Relaxed structures from a DFT study of interstitial N at the coincidence interface of tetragonal MoSi2(110) with Si-terminated 3C-SiC(111)

They can include metastable forms and reference structures, such as a clean host or a free molecule. Learned potentials proposed many of the starting structures, and made any amorphous part.

A periodic cell (Mo27NSi54), relaxed in r2SCAN:
82
Lattice="9.6053 0 0 0 9.6053 0 4.8027 4.8027 11.7272" pbc="T T T"
Mo 3.179 3.199 0.026
Mo 6.367 3.186 0.034
Mo 9.57 3.197 0.031
Mo 3.166 6.388 0.034
Mo 6.347 6.368 0.014
Mo 9.564 6.39 0.039
Mo 3.177 9.589 0.031
Mo 6.37 9.584 0.039
Mo 9.569 9.588 0.077
Si 1.595 1.615 1.349
Si 4.777 1.588 1.322
Si 7.978 1.609 1.332
Si 1.568 4.797 1.322
Si 4.771 4.791 1.313
Si 7.971 4.774 1.323
Si 7.861 7.881 1.286
Si 1.589 7.997 1.332
Si 4.754 7.991 1.323
Si 9.315 9.335 2.509
Si 3.227 3.246 2.617
Si 9.592 3.212 2.644
Si 6.325 6.345 2.643
Si 3.192 9.612 2.644
Si 6.374 3.185 2.658
Si 3.166 6.394 2.658
Si 9.559 6.373 2.651
Si 6.353 9.579 2.651
Mo 11.177 7.98 3.95
N 9.977 9.996 3.95
Mo 4.811 11.199 3.95
Mo 1.766 1.786 3.95
Mo 4.778 4.798 3.95
Mo 7.966 4.773 3.95
Mo 11.179 4.83 3.95
Mo 7.858 7.878 3.95
Mo 4.753 7.986 3.95
Mo 7.96 11.197 3.95
Si 6.374 3.185 5.242
Si 3.165 6.394 5.242
Si 9.559 6.373 5.249
Si 6.353 9.579 5.249
Si 3.226 3.246 5.283
Si 9.592 3.212 5.256
Si 6.325 6.345 5.257
Si 3.192 9.612 5.256
Si 9.315 9.336 5.391
Si 4.771 4.791 6.587
Si 7.971 4.774 6.577
Si 11.173 4.796 6.578
Si 7.861 7.881 6.614
Si 4.754 7.991 6.577
Si 11.194 7.998 6.568
Si 4.777 11.193 6.578
Si 7.978 11.214 6.568
Si 11.201 11.221 6.551
Mo 9.569 9.589 7.823
Mo 6.348 6.367 7.886
Mo 9.564 6.39 7.861
Mo 12.772 6.387 7.866
Mo 6.37 9.584 7.861
Mo 12.782 9.59 7.869
Mo 6.368 12.792 7.866
Mo 9.569 12.802 7.869
Mo 12.784 12.804 7.874
Si 11.174 7.988 9.143
Si 7.968 11.194 9.143
Si 11.173 11.193 9.133
Si 4.761 4.781 9.164
Si 7.97 4.785 9.156
Si 11.171 4.79 9.151
Si 4.765 7.99 9.156
Si 7.968 7.988 9.155
Si 4.771 11.191 9.151
Si 6.371 6.39 10.495
Si 9.573 6.388 10.476
Si 12.771 6.391 10.485
Si 6.369 9.593 10.476
Si 9.564 9.584 10.463
Si 12.773 9.588 10.471
Si 6.371 12.791 10.485
Si 9.568 12.793 10.471
Si 12.771 12.79 10.473

A periodic cell (Mo27NSi54), relaxed in r2SCAN:
82
Lattice="9.6053 0 0 0 9.6053 0 4.8027 4.8027 11.7272" pbc="T T T"
Mo 3.375 3.21 0.089
Mo 9.438 3.21 0.089
Si 1.604 1.627 1.319
Si 4.833 1.595 1.3
Si 7.979 1.594 1.299
Si 1.603 4.793 1.319
Si 4.833 4.825 1.3
Si 7.979 4.825 1.3
Si 1.603 8.012 1.266
Si 4.808 8.012 1.27
Si 8.004 8.012 1.27
Si 3.227 3.209 2.613
Si 6.406 3.21 2.623
Si 9.585 3.209 2.613
Si 3.206 6.408 2.607
Si 6.407 6.417 2.612
Si 9.607 6.408 2.607
Si 3.206 9.616 2.607
Si 6.406 9.607 2.612
Si 9.606 9.616 2.607
Mo 1.603 1.609 3.9
Mo 1.603 4.81 3.9
Mo 4.818 4.821 3.908
Mo 7.994 4.821 3.908
Mo 1.603 8.012 3.882
Mo 4.8 8.012 3.893
Mo 8.012 8.012 3.893
Mo 4.819 11.204 3.908
Mo 7.994 11.203 3.908
Si 3.212 3.21 5.178
Si 6.406 3.21 5.187
Si 9.6 3.21 5.178
Si 3.202 6.404 5.173
Si 6.406 6.413 5.184
Si 9.61 6.404 5.173
Si 3.202 9.621 5.173
Si 6.406 9.612 5.184
Si 9.61 9.621 5.173
Si 4.806 4.808 6.51
Si 8.006 4.808 6.51
Si 11.209 4.802 6.495
Si 4.806 8.012 6.495
Si 8.007 8.012 6.495
Si 11.209 8.012 6.491
Si 4.806 11.216 6.51
Si 8.006 11.216 6.51
Si 11.209 11.222 6.495
Mo 3.201 3.209 7.795
Mo 6.406 3.21 7.807
Mo 9.611 3.21 7.795
Mo 3.185 6.397 7.775
Mo 6.406 6.413 7.809
Mo 9.627 6.397 7.775
Mo 3.185 9.628 7.775
Mo 6.406 9.612 7.809
Mo 9.627 9.628 7.775
Si 4.688 8.012 9.005
Si 8.124 8.012 9.005
Si 4.778 4.804 9.074
Si 8.033 4.805 9.074
Si 11.208 4.805 9.085
Si 11.209 8.012 9.077
Si 4.778 11.22 9.074
Si 8.034 11.22 9.074
Si 11.208 11.22 9.085
Si 6.405 6.317 10.341
Si 6.406 9.707 10.341
Si 9.615 6.406 10.414
Si 12.802 6.406 10.414
Si 9.615 9.618 10.414
Si 12.802 9.619 10.414
Si 6.406 12.815 10.423
Si 9.606 12.815 10.425
Si 12.811 12.815 10.425
N 6.407 8.012 10.793
Mo 4.81 4.823 11.701
Mo 8 4.824 11.701
Mo 11.208 4.8 11.715
Mo 11.209 8.012 11.695
Mo 4.812 11.2 11.701
Mo 8.002 11.201 11.701
Mo 11.209 11.224 11.715

A periodic cell (Mo27NSi54), relaxed in r2SCAN:
82
Lattice="9.6053 0 0 0 9.6053 0 4.8027 4.8027 11.7272" pbc="T T T"
Mo 3.303 0.05 0.008
Mo 6.41 0.003 0.008
Mo 9.462 0.14 0.008
Mo 0.006 3.197 0.008
Mo 3.207 3.194 0.008
Mo 6.396 3.196 0.008
Mo 3.304 6.336 0.008
Mo 9.468 6.257 0.008
Mo 6.41 6.387 0.008
N 0.9 8.008 0.008
Si 1.598 1.588 1.302
Si 4.829 1.62 1.307
Si 7.98 1.635 1.332
Si 1.599 4.802 1.303
Si 4.831 4.769 1.307
Si 7.982 4.759 1.33
Si 4.839 7.997 1.305
Si 7.96 7.998 1.326
Si 1.911 7.99 1.399
Si 3.198 3.194 2.631
Si 6.402 3.195 2.649
Si 9.615 3.195 2.63
Si 3.248 6.325 2.645
Si 6.411 6.393 2.639
Si 9.587 6.388 2.61
Si 6.411 9.603 2.639
Si 9.586 9.608 2.61
Si 3.244 9.667 2.643
Mo 1.609 4.795 3.922
Mo 4.818 4.786 3.935
Mo 8.001 4.787 3.933
Mo 1.6 7.998 3.863
Mo 4.803 7.998 3.917
Mo 7.992 7.998 3.936
Mo 1.608 11.2 3.922
Mo 4.817 11.209 3.934
Mo 8.001 11.209 3.933
Si 3.204 3.195 5.211
Si 6.411 3.195 5.228
Si 9.607 3.195 5.208
Si 3.204 6.399 5.203
Si 6.405 6.398 5.213
Si 9.602 6.396 5.194
Si 3.203 9.597 5.203
Si 6.405 9.598 5.213
Si 9.602 9.599 5.193
Si 4.8 4.796 6.55
Si 8.007 4.794 6.54
Si 11.208 4.795 6.53
Si 4.804 7.998 6.535
Si 8.007 7.998 6.532
Si 11.214 7.997 6.516
Si 4.8 11.199 6.55
Si 8.007 11.201 6.54
Si 11.208 11.2 6.53
Mo 3.198 6.406 7.81
Mo 6.412 6.398 7.822
Mo 9.62 6.406 7.809
Mo 3.198 9.59 7.811
Mo 6.412 9.598 7.822
Mo 9.62 9.589 7.808
Mo 9.606 12.8 7.827
Mo 12.794 12.8 7.807
Mo 6.403 12.8 7.88
Si 4.783 4.806 9.134
Si 11.213 4.8 9.104
Si 8.047 4.865 9.1
Si 4.812 7.998 9.113
Si 8 7.997 9.113
Si 11.204 7.998 9.094
Si 8.05 11.128 9.098
Si 4.784 11.191 9.134
Si 11.213 11.195 9.105
Si 6.713 12.793 10.344
Si 6.4 6.391 10.441
Si 9.632 6.423 10.437
Si 12.783 6.437 10.411
Si 6.402 9.605 10.44
Si 9.633 9.571 10.436
Si 12.785 9.561 10.413
Si 9.642 12.8 10.439
Si 12.763 12.8 10.418

A periodic cell (Mo27NSi54), relaxed in r2SCAN:
82
Lattice="9.6053 0 0 0 9.6053 0 4.8027 4.8027 11.7272" pbc="T T T"
Mo 0.001 3.223 0
Mo 0 6.405 0.001
Mo 3.032 9.616 0.102
Mo 6.575 9.617 0.102
Si 1.573 1.626 1.313
Si 4.803 1.595 1.332
Si 8.033 1.627 1.313
Si 1.598 4.814 1.284
Si 4.803 4.814 1.279
Si 8.008 4.814 1.284
Si 1.573 8.001 1.313
Si 4.804 8.033 1.332
Si 8.033 8.001 1.313
Si 3.201 3.21 2.62
Si 6.406 3.21 2.621
Si 9.606 3.219 2.625
Si 3.201 6.418 2.621
Si 6.406 6.418 2.621
Si 9.606 6.409 2.625
Si 3.18 9.616 2.626
Si 6.427 9.617 2.626
Si 9.606 9.617 2.636
Mo 4.803 1.612 3.914
Mo 8.018 1.623 3.921
Mo 11.194 1.622 3.921
Mo 1.607 4.814 3.906
Mo 4.803 4.814 3.896
Mo 8 4.814 3.907
Mo 4.803 8.016 3.913
Mo 8.018 8.005 3.921
Mo 11.194 8.005 3.921
Si 3.204 3.205 5.186
Si 6.402 3.205 5.186
Si 9.606 3.214 5.197
Si 3.204 6.423 5.186
Si 6.402 6.423 5.186
Si 9.606 6.414 5.197
Si 3.195 9.617 5.191
Si 6.412 9.617 5.191
Si 9.606 9.617 5.201
Si 4.803 4.814 6.504
Si 8.005 4.814 6.508
Si 11.207 4.814 6.508
Si 4.803 8.024 6.508
Si 8.006 8.018 6.523
Si 11.206 8.018 6.523
Si 4.803 11.209 6.508
Si 8.006 11.215 6.523
Si 11.206 11.215 6.523
Mo 3.222 3.198 7.789
Mo 6.385 3.199 7.789
Mo 9.606 3.214 7.823
Mo 3.221 6.429 7.789
Mo 6.385 6.429 7.789
Mo 9.606 6.413 7.823
Mo 3.205 9.617 7.808
Mo 6.401 9.616 7.808
Mo 9.606 9.617 7.82
Si 7.888 4.814 9.018
Si 11.323 4.814 9.019
Si 4.803 4.814 9.091
Si 4.803 8.021 9.099
Si 7.978 8.022 9.087
Si 11.234 8.022 9.087
Si 4.803 11.212 9.099
Si 7.978 11.211 9.087
Si 11.233 11.212 9.087
Si 6.396 6.42 10.427
Si 12.815 6.42 10.427
Si 9.606 6.509 10.354
Si 6.406 9.617 10.438
Si 9.606 9.616 10.437
Si 12.806 9.616 10.438
Si 9.605 12.724 10.354
Si 6.397 12.813 10.427
Si 12.815 12.813 10.427
N 9.607 4.814 10.807
Mo 4.803 4.814 11.708
Mo 8.012 8.001 11.714
Mo 11.202 8.003 11.714
Mo 8.01 11.231 11.714
Mo 11.2 11.231 11.714

A periodic cell (Mo27NSi54), relaxed in r2SCAN:
82
Lattice="9.6053 0 0 0 9.6053 0 4.8027 4.8027 11.7272" pbc="T T T"
N 6.411 1.573 0.875
Si 1.609 1.573 1.245
Si 1.608 4.773 1.244
Si 1.609 7.978 1.244
Si 4.716 1.572 1.328
Si 8.106 1.573 1.328
Si 4.805 4.782 1.255
Si 8.017 4.782 1.255
Si 4.805 7.969 1.255
Si 8.018 7.968 1.255
Si 3.204 3.2 2.595
Si 9.619 3.2 2.595
Si 3.204 6.375 2.583
Si 6.411 6.375 2.591
Si 9.619 6.375 2.583
Si 3.204 9.55 2.595
Si 9.619 9.55 2.595
Si 6.411 3.291 2.663
Si 6.411 9.46 2.663
Mo 1.609 4.777 3.874
Mo 4.796 4.793 3.893
Mo 8.027 4.793 3.893
Mo 1.608 7.973 3.873
Mo 4.796 7.957 3.893
Mo 8.027 7.957 3.893
Mo 1.609 11.178 3.862
Mo 4.812 11.178 3.859
Mo 8.011 11.178 3.86
Si 3.207 3.173 5.159
Si 6.411 3.173 5.174
Si 9.616 3.173 5.159
Si 3.201 6.375 5.174
Si 6.411 6.375 5.178
Si 9.622 6.375 5.174
Si 3.207 9.578 5.159
Si 6.411 9.577 5.174
Si 9.615 9.578 5.159
Si 4.803 4.777 6.495
Si 8.02 4.776 6.495
Si 11.214 4.767 6.49
Si 4.803 7.974 6.495
Si 8.02 7.974 6.495
Si 11.214 7.983 6.49
Si 4.812 11.178 6.485
Si 8.011 11.178 6.485
Si 11.214 11.178 6.481
Mo 3.209 6.375 7.768
Mo 6.411 6.375 7.786
Mo 9.614 6.375 7.769
Mo 3.22 9.59 7.761
Mo 6.411 9.572 7.775
Mo 9.603 9.59 7.76
Mo 3.22 12.766 7.76
Mo 6.411 12.784 7.775
Mo 9.602 12.766 7.761
Si 11.214 11.178 9.046
Si 4.807 4.773 9.061
Si 8.015 4.773 9.061
Si 11.214 4.752 9.056
Si 4.807 7.978 9.061
Si 8.015 7.978 9.061
Si 11.214 7.999 9.056
Si 4.816 11.178 9.057
Si 8.006 11.178 9.057
Si 9.631 6.376 10.35
Si 12.797 6.375 10.35
Si 6.411 6.375 10.402
Si 6.411 9.58 10.398
Si 9.599 9.605 10.369
Si 12.829 9.605 10.369
Si 6.411 12.776 10.398
Si 9.598 12.75 10.369
Si 12.829 12.751 10.369
Mo 11.214 8.147 11.58
Mo 11.214 14.209 11.58
Mo 4.797 7.971 11.695
Mo 8.026 7.97 11.695
Mo 4.82 11.178 11.681
Mo 8.002 11.178 11.681
Mo 11.214 11.178 11.701
Mo 4.796 14.386 11.695
Mo 8.025 14.385 11.695

A periodic cell (Mo27NSi54), relaxed in r2SCAN:
82
Lattice="9.6053 0 0 0 9.6053 0 4.8027 4.8027 11.7272" pbc="T T T"
Mo 0.002 9.599 0.002
Mo 3.205 9.599 0
Mo 6.409 9.599 0.002
Si 8.008 1.712 1.198
Si 8.008 7.881 1.198
Si 1.61 1.622 1.267
Si 4.8 1.621 1.267
Si 1.61 4.797 1.279
Si 4.8 4.797 1.278
Si 8.008 4.796 1.27
Si 1.61 7.972 1.267
Si 4.8 7.971 1.267
Si 6.313 9.598 2.535
Si 9.703 9.6 2.534
Si 3.205 3.194 2.618
Si 6.402 3.203 2.607
Si 9.614 3.203 2.607
Si 3.206 6.399 2.618
Si 6.402 6.389 2.607
Si 9.614 6.389 2.607
Si 3.205 9.599 2.616
N 8.008 9.598 2.986
Mo 1.615 4.796 3.908
Mo 4.796 4.796 3.908
Mo 8.008 4.796 3.888
Mo 4.819 8.003 3.894
Mo 11.196 8.004 3.894
Mo 4.821 11.193 3.894
Mo 11.197 11.195 3.894
Mo 8.008 1.765 4.009
Mo 8.008 7.827 4.009
Si 3.205 3.199 5.191
Si 6.393 3.223 5.22
Si 9.623 3.224 5.22
Si 3.205 6.394 5.191
Si 6.392 6.369 5.22
Si 9.623 6.369 5.22
Si 3.205 9.599 5.186
Si 6.425 9.599 5.239
Si 9.591 9.598 5.239
Si 4.801 4.796 6.532
Si 8.008 4.796 6.543
Si 11.216 4.796 6.532
Si 4.809 7.996 6.528
Si 8.008 7.975 6.533
Si 11.207 7.996 6.528
Si 4.81 11.201 6.528
Si 8.008 11.222 6.533
Si 11.207 11.201 6.528
Mo 6.397 3.209 7.829
Mo 9.62 3.208 7.828
Mo 3.205 6.402 7.814
Mo 6.397 6.384 7.828
Mo 9.619 6.384 7.829
Mo 3.205 9.599 7.803
Mo 6.408 9.599 7.821
Mo 9.608 9.599 7.82
Mo 3.205 12.796 7.813
Si 4.805 4.796 9.104
Si 8.008 4.796 9.108
Si 11.211 4.796 9.104
Si 4.814 8 9.093
Si 8.008 7.991 9.098
Si 11.202 8 9.094
Si 4.814 11.198 9.093
Si 8.008 11.207 9.098
Si 11.202 11.198 9.093
Si 6.41 6.396 10.43
Si 9.607 6.396 10.43
Si 12.811 6.397 10.415
Si 6.416 9.599 10.415
Si 9.6 9.599 10.415
Si 12.811 9.599 10.411
Si 6.409 12.802 10.43
Si 9.606 12.802 10.43
Si 12.811 12.801 10.415
Mo 4.821 8.017 11.696
Mo 8.008 8.001 11.716
Mo 11.195 8.017 11.696
Mo 4.821 11.181 11.696
Mo 8.008 11.197 11.715
Mo 11.195 11.181 11.696

A periodic cell (C36Mo24NSi84), relaxed in r2SCAN with the first 30 atoms held:
145
Lattice="9.0347 0 0 4.4959 7.8367 0 -0.4958 0.0552 24.0466" pbc="T T T"
Si 1.462 2.623 20.817
Si 4.448 2.596 20.824
Si 2.939 5.212 20.77
Si 4.48 7.847 20.835
Si 7.48 7.832 20.814
Si 10.461 7.825 20.773
Si 7.458 2.603 20.939
Si 5.952 5.205 20.933
Si 8.965 5.215 20.911
C 11.989 6.964 21.324
C 2.941 1.724 21.387
C 5.919 1.68 21.503
C 4.384 4.33 21.497
C 7.455 4.339 21.492
C 10.521 4.354 21.494
C 8.992 6.992 21.493
C 9.02 1.738 21.565
C 5.98 6.989 21.563
Si 11.907 6.914 23.203
Si 2.877 1.684 23.277
Si 9.576 2.962 23.502
Mo 2.838 4.301 23.549
Si 7.32 6.858 23.499
Mo 5.127 0.347 23.55
Mo 0.604 0.367 23.583
Si 7.329 1.659 23.645
Si 5.136 2.99 23.623
Si 5.071 5.556 23.643
Mo 7.377 4.29 23.733
Si 9.638 5.598 23.667
Si 2.191 0.933 1.7
Si 2.218 3.551 1.724
Si 4.466 7.484 1.697
Si 8.972 7.49 1.724
Si 6.708 0.911 1.762
Mo 4.453 2.244 1.773
Mo 8.979 2.248 1.806
Si 6.723 3.557 1.817
Si 4.418 4.861 1.76
Si 8.972 4.86 1.819
Mo 6.709 6.167 1.806
Mo 11.231 6.168 1.806
Mo 1.063 0.269 4.03
Mo 5.579 0.273 4.03
Si 3.326 1.581 3.996
Si 7.85 1.582 4.015
Si 5.555 2.872 4.013
Si 10.082 2.874 4.02
Mo 3.309 4.184 4.033
Si 5.575 5.501 4.008
Si 10.105 5.507 4.013
Si 7.812 6.798 4.014
Si 12.33 6.796 4.019
Mo 7.829 4.189 4.059
Si 2.159 0.898 6.259
Si 6.687 0.903 6.272
Mo 4.435 2.206 6.272
Mo 8.954 2.203 6.292
Si 2.175 3.526 6.274
Si 6.704 3.521 6.294
Si 4.407 4.815 6.272
Si 8.933 4.812 6.294
Mo 6.674 6.131 6.282
Mo 11.191 6.138 6.283
Si 4.424 7.44 6.262
Si 8.948 7.44 6.264
Mo 1.015 0.242 8.542
Mo 5.546 0.24 8.537
Si 3.297 1.553 8.468
Si 5.549 2.85 8.538
Mo 3.273 4.152 8.505
Si 5.536 5.456 8.518
Si 7.769 6.744 8.494
Si 7.82 1.554 8.563
Si 10.03 2.853 8.581
Mo 7.809 4.13 8.554
Si 10.075 5.45 8.568
Si 12.303 6.758 8.556
Si 2.097 1.121 10.57
Si 8.944 7.157 10.582
Mo 4.386 2.228 10.655
Si 4.42 4.774 10.714
Mo 6.63 6.023 10.668
Mo 11.215 6.114 10.735
Si 6.611 0.889 10.794
Si 6.61 3.521 10.833
Si 4.426 7.358 10.844
Mo 8.943 2.162 10.924
Si 2.194 3.559 10.871
Si 8.906 4.787 11.027
N 3.2 0.181 11.578
Si 4.523 2.68 13.168
Si 2.955 5.302 13.186
Si 6.081 5.318 13.187
Si 10.568 7.853 13.231
Si 0.048 0.098 13.304
Si 3.063 0.085 13.346
Si 1.463 2.666 13.293
Si 7.559 2.683 13.281
Si 9.012 5.211 13.323
C 4.52 4.44 13.805
C 3.012 1.819 13.898
C 6.035 1.782 13.86
C 10.54 4.395 13.945
C 9.044 6.996 13.878
C 12.075 7.033 13.907
C 6.05 7.053 13.914
C 9.032 1.802 14.004
C 7.504 4.395 13.977
Si 4.506 4.401 15.738
Si 3 1.794 15.782
Si 6.021 1.776 15.774
Si 7.503 4.381 15.827
Si 10.522 4.379 15.813
Si 6.014 7.012 15.808
Si 9.019 6.991 15.789
Si 12.04 7.011 15.802
Si 9.024 1.786 15.866
C 1.509 0.912 16.445
C 4.504 0.903 16.395
C 3.007 3.522 16.413
C 5.992 3.512 16.435
C 4.508 6.13 16.418
C 7.511 6.123 16.447
C 10.522 6.127 16.413
C 7.514 0.906 16.451
C 9.01 3.524 16.48
Si 1.488 0.892 18.317
Si 4.488 0.886 18.288
Si 7.501 0.888 18.33
Si 2.982 3.5 18.294
Si 5.985 3.498 18.341
Si 4.483 6.112 18.312
Si 7.485 6.098 18.343
Si 10.493 6.108 18.3
Si 8.985 3.504 18.361
C 1.466 2.633 18.943
C 4.478 2.62 18.941
C 2.968 5.236 18.9
C 7.482 7.84 18.939
C 10.482 7.847 18.905
C 4.485 7.858 18.947
C 7.484 2.609 19.009
C 5.965 5.24 18.998
C 8.999 5.244 18.994

A periodic cell (C36Mo24NSi84), relaxed in r2SCAN with the first 30 atoms held:
145
Lattice="9.0347 0 0 4.4959 7.8367 0 -0.4958 0.0552 24.0466" pbc="T T T"
Si 1.462 2.623 20.817
Si 4.448 2.596 20.824
Si 2.939 5.212 20.77
Si 4.48 7.847 20.835
Si 7.48 7.832 20.814
Si 10.461 7.825 20.773
Si 7.458 2.603 20.939
Si 5.952 5.205 20.933
Si 8.965 5.215 20.911
C 11.989 6.964 21.324
C 2.941 1.724 21.387
C 5.919 1.68 21.503
C 4.384 4.33 21.497
C 7.455 4.339 21.492
C 10.521 4.354 21.494
C 8.992 6.992 21.493
C 9.02 1.738 21.565
C 5.98 6.989 21.563
Si 11.907 6.914 23.203
Si 2.877 1.684 23.277
Si 9.576 2.962 23.502
Mo 2.838 4.301 23.549
Si 7.32 6.858 23.499
Mo 5.127 0.347 23.55
Mo 0.604 0.367 23.583
Si 7.329 1.659 23.645
Si 5.136 2.99 23.623
Si 5.071 5.556 23.643
Mo 7.377 4.29 23.733
Si 9.638 5.598 23.667
Si 2.222 0.933 1.691
Si 2.25 3.55 1.719
Si 4.497 7.484 1.696
Si 9.002 7.489 1.719
Si 6.739 0.91 1.755
Mo 4.486 2.244 1.769
Mo 9.012 2.249 1.799
Si 6.753 3.556 1.814
Si 4.449 4.86 1.756
Si 9.002 4.859 1.811
Mo 6.74 6.168 1.8
Mo 11.265 6.168 1.796
Mo 1.125 0.27 4.025
Mo 5.64 0.272 4.015
Si 3.387 1.581 3.993
Si 7.914 1.583 4.003
Si 5.614 2.87 4.004
Si 10.147 2.877 4
Mo 3.371 4.185 4.022
Mo 7.89 4.189 4.048
Si 5.635 5.5 4
Si 10.166 5.504 4.003
Si 7.87 6.796 4.002
Si 12.394 6.796 4.006
Si 6.781 0.901 6.231
Si 9.031 7.437 6.233
Si 2.248 0.902 6.261
Mo 4.525 2.205 6.258
Mo 9.047 2.217 6.272
Si 2.267 3.521 6.267
Si 6.79 3.527 6.282
Si 4.498 4.811 6.26
Si 9.024 4.813 6.281
Mo 6.762 6.124 6.274
Mo 11.285 6.13 6.264
Si 4.521 7.439 6.261
Si 7.971 1.571 8.445
Mo 1.144 0.237 8.547
Mo 5.679 0.236 8.454
Si 3.408 1.542 8.497
Si 5.661 2.853 8.517
Mo 3.391 4.131 8.484
Si 10.187 5.443 8.542
Si 5.656 5.467 8.539
Si 12.432 6.745 8.525
Si 7.877 6.751 8.452
Si 10.166 2.831 8.612
Mo 7.923 4.151 8.577
Si 6.888 0.896 10.544
Si 9.041 7.295 10.561
Mo 4.579 2.171 10.652
Si 4.527 4.775 10.691
Mo 11.342 6.064 10.668
Si 2.342 0.856 10.775
Si 2.351 3.49 10.812
Mo 6.762 6.115 10.751
Mo 9.083 2.145 10.91
Si 6.776 3.504 10.873
Si 4.528 7.363 10.881
Si 9.05 4.826 11.005
N 5.76 0.18 11.704
Si 4.417 2.659 13.17
Si 2.878 5.294 13.185
Si 5.996 5.304 13.204
Si 7.37 7.793 13.245
Si -0.094 0.073 13.325
Si 1.382 2.646 13.259
Si 7.462 2.674 13.306
Si 8.958 5.198 13.321
Si 5.897 0.071 13.428
C 2.912 1.744 13.831
C 4.432 4.42 13.806
C 5.931 1.819 13.94
C 10.475 4.366 13.945
C 8.904 6.968 13.917
C 11.921 7.028 13.925
C 8.942 1.792 13.991
C 7.438 4.392 13.971
C 5.879 7.01 13.966
Si 2.926 1.753 15.748
Si 4.438 4.388 15.743
Si 5.944 1.794 15.822
Si 7.44 4.375 15.836
Si 10.461 4.363 15.806
Si 5.914 6.994 15.832
Si 8.917 6.972 15.812
Si 11.948 6.994 15.819
Si 8.954 1.777 15.86
C 1.437 0.9 16.443
C 4.432 0.89 16.404
C 2.945 3.489 16.392
C 4.417 6.112 16.436
C 10.437 6.108 16.423
C 7.446 0.899 16.456
C 5.931 3.522 16.461
C 8.949 3.514 16.479
C 7.422 6.112 16.467
Si 1.448 0.886 18.317
Si 4.446 0.879 18.293
Si 7.463 0.883 18.334
Si 2.944 3.485 18.285
Si 4.434 6.103 18.322
Si 10.447 6.097 18.305
Si 5.947 3.5 18.355
Si 8.947 3.498 18.362
Si 7.438 6.09 18.356
C 1.431 2.627 18.942
C 4.444 2.614 18.942
C 2.926 5.222 18.9
C 7.444 7.835 18.942
C 10.446 7.84 18.906
C 4.449 7.852 18.948
C 7.451 2.604 19.012
C 5.923 5.239 19.012
C 8.959 5.237 18.998

A periodic cell (C36Mo24NSi84), relaxed in r2SCAN with the first 30 atoms held:
145
Lattice="9.0347 0 0 4.4959 7.8367 0 -0.4958 0.0552 24.0466" pbc="T T T"
Si 1.462 2.623 20.817
Si 4.448 2.596 20.824
Si 2.939 5.212 20.77
Si 4.48 7.847 20.835
Si 7.48 7.832 20.814
Si 10.461 7.825 20.773
Si 7.458 2.603 20.939
Si 5.952 5.205 20.933
Si 8.965 5.215 20.911
C 11.989 6.964 21.324
C 2.941 1.724 21.387
C 5.919 1.68 21.503
C 4.384 4.33 21.497
C 7.455 4.339 21.492
C 10.521 4.354 21.494
C 8.992 6.992 21.493
C 9.02 1.738 21.565
C 5.98 6.989 21.563
Si 11.907 6.914 23.203
Si 2.877 1.684 23.277
Si 9.576 2.962 23.502
Mo 2.838 4.301 23.549
Si 7.32 6.858 23.499
Mo 5.127 0.347 23.55
Mo 0.604 0.367 23.583
Si 7.329 1.659 23.645
Si 5.136 2.99 23.623
Si 5.071 5.556 23.643
Mo 7.377 4.29 23.733
Si 9.638 5.598 23.667
Si 2.234 0.976 1.691
Si 2.262 3.595 1.728
Si 4.51 7.526 1.707
Si 9.014 7.534 1.728
Si 6.75 0.955 1.763
Mo 4.499 2.288 1.773
Mo 9.026 2.292 1.8
Si 6.763 3.6 1.822
Si 4.463 4.905 1.762
Si 9.015 4.904 1.812
Mo 6.756 6.212 1.8
Mo 11.281 6.216 1.793
Mo 1.151 0.356 4.027
Mo 5.664 0.355 4.024
Si 3.409 1.664 4.005
Si 7.933 1.664 4.013
Si 5.639 2.956 4.01
Si 10.172 2.962 4.007
Mo 3.398 4.273 4.025
Mo 7.916 4.274 4.046
Si 5.662 5.588 4.015
Si 10.191 5.593 4.011
Si 7.898 6.883 4.011
Si 12.418 6.883 4.016
Si 2.289 1.021 6.273
Si 6.811 1.023 6.27
Mo 4.558 2.331 6.261
Mo 9.076 2.343 6.267
Si 2.305 3.651 6.274
Si 6.826 3.651 6.279
Si 4.538 4.944 6.27
Si 9.067 4.949 6.272
Mo 6.81 6.249 6.276
Mo 11.32 6.263 6.276
Si 4.554 7.565 6.274
Si 9.068 7.566 6.275
Mo 1.201 0.389 8.5
Mo 5.725 0.41 8.533
Si 3.456 1.701 8.518
Si 8 1.716 8.501
Si 5.703 3.015 8.494
Si 10.232 3.009 8.528
Mo 3.442 4.316 8.497
Mo 7.968 4.336 8.527
Si 5.695 5.655 8.542
Si 7.948 6.93 8.546
Si 10.232 5.628 8.586
Si 12.471 6.911 8.564
Si 7.05 0.905 10.627
Si 6.718 3.895 10.623
Si 2.326 1.082 10.733
Mo 4.607 2.396 10.656
Mo 9.209 2.36 10.662
Si 2.366 3.619 10.786
Si 4.525 5.003 10.773
Mo 6.807 6.329 10.78
Mo 11.332 6.261 10.756
Si 9.091 7.633 10.797
Si 9.104 4.992 10.948
Si 4.611 7.597 11.048
N 7.029 2.433 11.598
Si 1.277 2.533 13.193
Si 4.324 2.532 13.178
Si 2.831 5.184 13.215
Si 7.321 7.668 13.211
Si 8.899 5.095 13.295
Si 5.931 5.222 13.252
Si 10.383 7.698 13.263
Si 7.294 2.505 13.374
Si 4.362 7.751 13.38
C 2.816 1.632 13.807
C 4.38 4.303 13.828
C 5.813 1.62 13.925
C 8.832 1.674 13.944
C 7.372 4.255 13.925
C 10.409 4.253 13.924
C 8.862 6.853 13.895
C 5.857 6.899 14.026
C 11.887 6.889 13.979
Si 2.868 1.668 15.726
Si 5.871 1.662 15.808
Si 8.895 1.691 15.828
Si 4.395 4.306 15.755
Si 7.395 4.287 15.817
Si 10.415 4.283 15.792
Si 8.888 6.891 15.795
Si 11.905 6.904 15.845
Si 5.885 6.909 15.863
C 1.383 0.829 16.438
C 4.365 0.801 16.412
C 2.898 3.41 16.386
C 5.891 3.42 16.435
C 10.395 6.025 16.435
C 7.397 0.818 16.458
C 8.905 3.432 16.462
C 4.384 6.03 16.459
C 7.396 6.022 16.466
Si 1.419 0.844 18.311
Si 4.412 0.828 18.293
Si 7.436 0.837 18.332
Si 2.917 3.439 18.28
Si 5.924 3.445 18.341
Si 10.421 6.049 18.308
Si 4.413 6.055 18.331
Si 8.922 3.451 18.351
Si 7.42 6.038 18.354
C 1.408 2.587 18.943
C 4.42 2.571 18.938
C 2.904 5.18 18.906
C 7.415 7.789 18.945
C 10.42 7.798 18.908
C 7.429 2.562 19.011
C 5.905 5.19 19.01
C 8.939 5.192 19.003
C 4.426 7.812 18.951
